Relaxed structures from a DFT study of these cases:
- MoCl5 adsorbed on a full inhibitor layer of trimethoxy(propyl)silane (bound by Si(nPr)(OMe)3 → SiC5H13O2* + CH2O* + ½ H2; 2.0 per nm²) on bare Mo(110)
- the reaction MoCl5 → MoCl4* + Cl* at a full inhibitor layer of trimethoxy(propyl)silane (bound by Si(nPr)(OMe)3 → SiC5H13O2* + CH2O* + ½ H2; 2.0 per nm²) on bare Mo(110)
- MoCl5 adsorbed on a full inhibitor layer of trimethoxy(propyl)silane (bound by Si(nPr)(OMe)3 → SiC5H13O2* + CH2O* + ½ H2; 2.0 per nm²), less one molecule per cell, on bare Mo(110)
- the reaction MoCl5 → MoCl4* + Cl* at a full inhibitor layer of trimethoxy(propyl)silane (bound by Si(nPr)(OMe)3 → SiC5H13O2* + CH2O* + ½ H2; 2.0 per nm²), less one molecule per cell, on bare Mo(110)

They can include metastable forms and reference structures, such as a clean host or a free molecule. Learned potentials proposed many of the starting structures, and made any amorphous part.

A slab (C12Cl5H30Mo89O6Si2, net moment 0.7 μB), relaxed in r2SCAN+rVV10 with the first 44 atoms held:
144
Lattice="12.9631 0 0 -6.1003 11.8623 0 0 0 27.5" pbc="T T F"
Mo 6.482 0 6
Mo 9.15 0.539 6
Mo 11.819 1.078 6
Mo 1.525 1.618 6
Mo 4.194 2.157 6
Mo 6.863 2.696 6
Mo 9.532 3.235 6
Mo -0.762 3.774 6
Mo 1.906 4.314 6
Mo 4.575 4.853 6
Mo 7.244 5.392 6
Mo -3.05 5.931 6
Mo -0.381 6.47 6
Mo 2.288 7.01 6
Mo 4.957 7.549 6
Mo 7.625 8.088 6
Mo -2.669 8.627 6
Mo 0 9.166 6
Mo 2.669 9.706 6
Mo 5.338 10.245 6
Mo -4.957 10.784 6
Mo -2.288 11.323 6
Mo 0 0 8.223
Mo 2.669 0.539 8.223
Mo 5.338 1.078 8.223
Mo 8.007 1.618 8.223
Mo 10.676 2.157 8.223
Mo 0.381 2.696 8.223
Mo 3.05 3.235 8.223
Mo 5.719 3.774 8.223
Mo 8.388 4.314 8.223
Mo -1.906 4.853 8.223
Mo 0.763 5.392 8.223
Mo 3.431 5.931 8.223
Mo 6.1 6.47 8.223
Mo 8.769 7.01 8.223
Mo -1.525 7.549 8.223
Mo 1.144 8.088 8.223
Mo 3.813 8.627 8.223
Mo 6.482 9.166 8.223
Mo -3.813 9.706 8.223
Mo -1.144 10.245 8.223
Mo 1.525 10.784 8.223
Mo 4.194 11.323 8.223
Mo 1.516 1.623 10.441
Mo 4.2 2.169 10.397
Mo 7.215 5.389 10.441
Mo -0.408 6.486 10.431
Mo -0.004 9.163 10.445
Mo -4.95 10.8 10.443
Mo -2.313 11.323 10.42
Mo 0.418 11.835 10.449
Mo 9.152 0.556 10.473
Mo 11.822 1.076 10.451
Mo 6.872 2.697 10.458
Mo 9.535 3.221 10.491
Mo -0.772 3.765 10.467
Mo 1.912 4.326 10.45
Mo 4.596 4.856 10.493
Mo 9.911 5.929 10.472
Mo 2.326 7.003 10.462
Mo 4.948 7.55 10.5
Mo 7.644 8.076 10.453
Mo -2.667 8.628 10.458
Mo 2.662 9.693 10.473
Mo 5.309 10.249 10.458
Mo 5.288 1.111 12.47
Mo 0.08 0.041 12.597
Mo 2.7 0.576 12.597
Mo 0.4 2.72 12.624
Mo 3.055 3.203 12.562
Mo 8.426 4.215 12.604
Mo 0.711 5.411 12.553
Mo 8.793 7.057 12.596
Mo -1.512 7.621 12.639
Mo 1.1 8.022 12.554
Mo 6.516 9.197 12.553
Mo -3.765 9.779 12.623
Mo -1.199 10.271 12.641
Mo 1.483 10.8 12.587
Mo 4.208 11.31 12.587
Mo 7.976 1.57 12.744
Mo 10.702 2.113 12.663
Mo 5.772 3.784 12.722
Mo -1.898 4.923 12.67
Mo 6.113 6.435 12.681
Mo 3.418 5.879 12.756
Mo 3.825 8.587 12.754
C 1.355 4.099 14.307
O 2.768 4.32 14.26
C -0.121 8.812 14.342
O 0.127 10.217 14.254
H 0.874 5.067 14.65
H 0.861 8.303 14.614
Cl 7.508 10.192 14.642
Si 5.836 1.772 14.785
Si 9.662 3.803 14.831
Cl 7.454 6.704 14.805
Mo 5.64 8.373 14.775
O 10.516 2.297 14.867
O -1.881 4.805 14.946
Cl 3.999 10.252 14.874
O 7.511 1.468 15.021
O 5.722 3.466 14.959
Cl 3.55 7.105 14.997
H 3.087 0.707 15.136
H 1.1 3.382 15.1
H -0.779 8.595 15.189
H -0.618 1.441 15.266
H -2.504 6.732 15.455
H -0.775 6.356 15.68
C 11.529 1.917 15.815
C -1.789 5.963 15.774
H 9.097 0.647 16.017
H 4.197 4.407 15.998
H 1.548 11.48 15.969
C 8.013 0.641 16.078
C 3.398 1.109 16.118
H 3.104 2.165 16.107
C 5.262 4.21 16.101
H 5.811 5.149 16.146
C 4.918 0.984 16.23
H -0.904 11.785 16.225
H -1.061 2.795 16.345
H 7.818 3.565 16.381
H 11.112 1.199 16.524
C 8.806 4.016 16.5
H 8.61 5.088 16.611
H -1.98 5.696 16.815
H 7.695 1.048 17.041
H 5.458 3.638 17.009
H 1.563 0.452 17.081
C 2.644 0.359 17.207
H 5.258 1.392 17.192
Cl 5.882 8.561 17.179
H -3.214 11.157 17.183
H 9.616 2.408 17.709
C 9.452 3.485 17.784
H 10.443 3.928 17.934
H 2.903 0.74 18.198
H 7.601 3.299 18.897
C 8.58 3.774 19.002
H 8.411 4.847 19.115
H 9.036 3.403 19.922

A slab (C12Cl5H30Mo89O6Si2, net moment 0.6 μB), relaxed in r2SCAN+rVV10 with the first 44 atoms held:
144
Lattice="12.9631 0 0 -6.1003 11.8623 0 0 0 27.5" pbc="T T F"
Mo 6.482 0 6
Mo 9.15 0.539 6
Mo 11.819 1.078 6
Mo 1.525 1.618 6
Mo 4.194 2.157 6
Mo 6.863 2.696 6
Mo 9.532 3.235 6
Mo -0.762 3.774 6
Mo 1.906 4.314 6
Mo 4.575 4.853 6
Mo 7.244 5.392 6
Mo -3.05 5.931 6
Mo -0.381 6.47 6
Mo 2.288 7.01 6
Mo 4.957 7.549 6
Mo 7.625 8.088 6
Mo -2.669 8.627 6
Mo 0 9.166 6
Mo 2.669 9.706 6
Mo 5.338 10.245 6
Mo -4.957 10.784 6
Mo -2.288 11.323 6
Mo 0 0 8.223
Mo 2.669 0.539 8.223
Mo 5.338 1.078 8.223
Mo 8.007 1.618 8.223
Mo 10.676 2.157 8.223
Mo 0.381 2.696 8.223
Mo 3.05 3.235 8.223
Mo 5.719 3.774 8.223
Mo 8.388 4.314 8.223
Mo -1.906 4.853 8.223
Mo 0.763 5.392 8.223
Mo 3.431 5.931 8.223
Mo 6.1 6.47 8.223
Mo 8.769 7.01 8.223
Mo -1.525 7.549 8.223
Mo 1.144 8.088 8.223
Mo 3.813 8.627 8.223
Mo 6.482 9.166 8.223
Mo -3.813 9.706 8.223
Mo -1.144 10.245 8.223
Mo 1.525 10.784 8.223
Mo 4.194 11.323 8.223
Mo 1.517 1.617 10.439
Mo 4.195 2.168 10.407
Mo -0.406 6.482 10.399
Mo 7.652 8.086 10.437
Mo -2.652 8.641 10.426
Mo -2.3 11.319 10.442
Mo 0.411 11.856 10.436
Mo 9.146 0.54 10.506
Mo 11.806 1.064 10.48
Mo 6.894 2.706 10.488
Mo 9.54 3.213 10.487
Mo -0.768 3.76 10.463
Mo 1.909 4.328 10.454
Mo 4.571 4.839 10.468
Mo 7.214 5.389 10.458
Mo 9.886 5.905 10.47
Mo 2.288 6.999 10.464
Mo 4.952 7.545 10.459
Mo 0.018 9.19 10.464
Mo 2.685 9.706 10.46
Mo 5.327 10.24 10.468
Mo -4.95 10.794 10.46
Mo 5.289 1.124 12.474
Mo -1.536 7.594 12.535
Mo 0.098 0.053 12.587
Mo 2.705 0.603 12.613
Mo 0.417 2.718 12.63
Mo 3.023 3.222 12.588
Mo -1.88 4.923 12.645
Mo 0.695 5.419 12.561
Mo 6.099 6.393 12.581
Mo 8.829 7.084 12.555
Mo 1.045 8.085 12.574
Mo 3.827 8.565 12.634
Mo 6.494 9.149 12.617
Mo -3.763 9.756 12.633
Mo 10.701 2.135 12.671
Mo 5.694 3.737 12.698
Mo 8.401 4.27 12.734
Mo 3.45 5.902 12.741
Mo -1.19 10.219 12.662
Mo 1.518 10.782 12.685
Mo 4.193 11.287 12.715
Mo 8 1.625 12.759
C 1.435 4.155 14.309
O 2.841 4.397 14.278
O 0.158 10.581 14.338
Cl 7.672 5.998 14.453
C 1.094 9.561 14.466
H 0.925 5.137 14.6
H 0.622 8.549 14.627
Cl 7.538 10.363 14.635
Si 5.761 1.829 14.805
Mo 5.288 9.051 14.751
O 10.694 2.325 14.928
O 5.675 3.535 14.924
Si 9.773 3.762 14.865
O -1.88 4.894 14.915
Cl 3.372 7.482 14.899
H 3.056 0.537 15.132
O 7.408 1.501 15.089
H 1.18 3.479 15.134
Cl 4.311 11.155 15.219
H -0.402 1.539 15.277
H 1.822 9.744 15.259
H -0.885 6.583 15.494
H -2.654 6.743 15.513
H 5.091 5.356 15.683
C -1.819 6.069 15.73
H 2.915 2.145 15.825
C 11.804 2.116 15.816
C 3.269 1.131 16.042
C 5.222 4.334 16.028
H -0.744 3.076 16.129
C 7.883 0.898 16.292
C 4.782 1.136 16.261
H 8.956 1.051 16.347
H 1.568 11.69 16.291
H 5.13 0.108 16.415
H 4.269 3.957 16.4
H 7.958 3.516 16.476
C 8.942 3.986 16.549
H 8.73 5.056 16.649
Cl 6.188 7.878 16.605
H 11.474 1.549 16.685
H 5.975 4.318 16.819
H -1.831 5.788 16.785
H 1.412 0.535 16.998
C 2.485 0.536 17.202
H 7.406 1.363 17.158
H 5.021 1.693 17.177
H -3.313 11.365 17.385
H 9.801 2.432 17.799
C 9.646 3.513 17.825
H 10.646 3.955 17.901
H 2.656 1.103 18.121
H 7.851 3.407 19.032
C 8.84 3.872 19.068
H 8.689 4.952 19.136
H 9.335 3.539 19.982
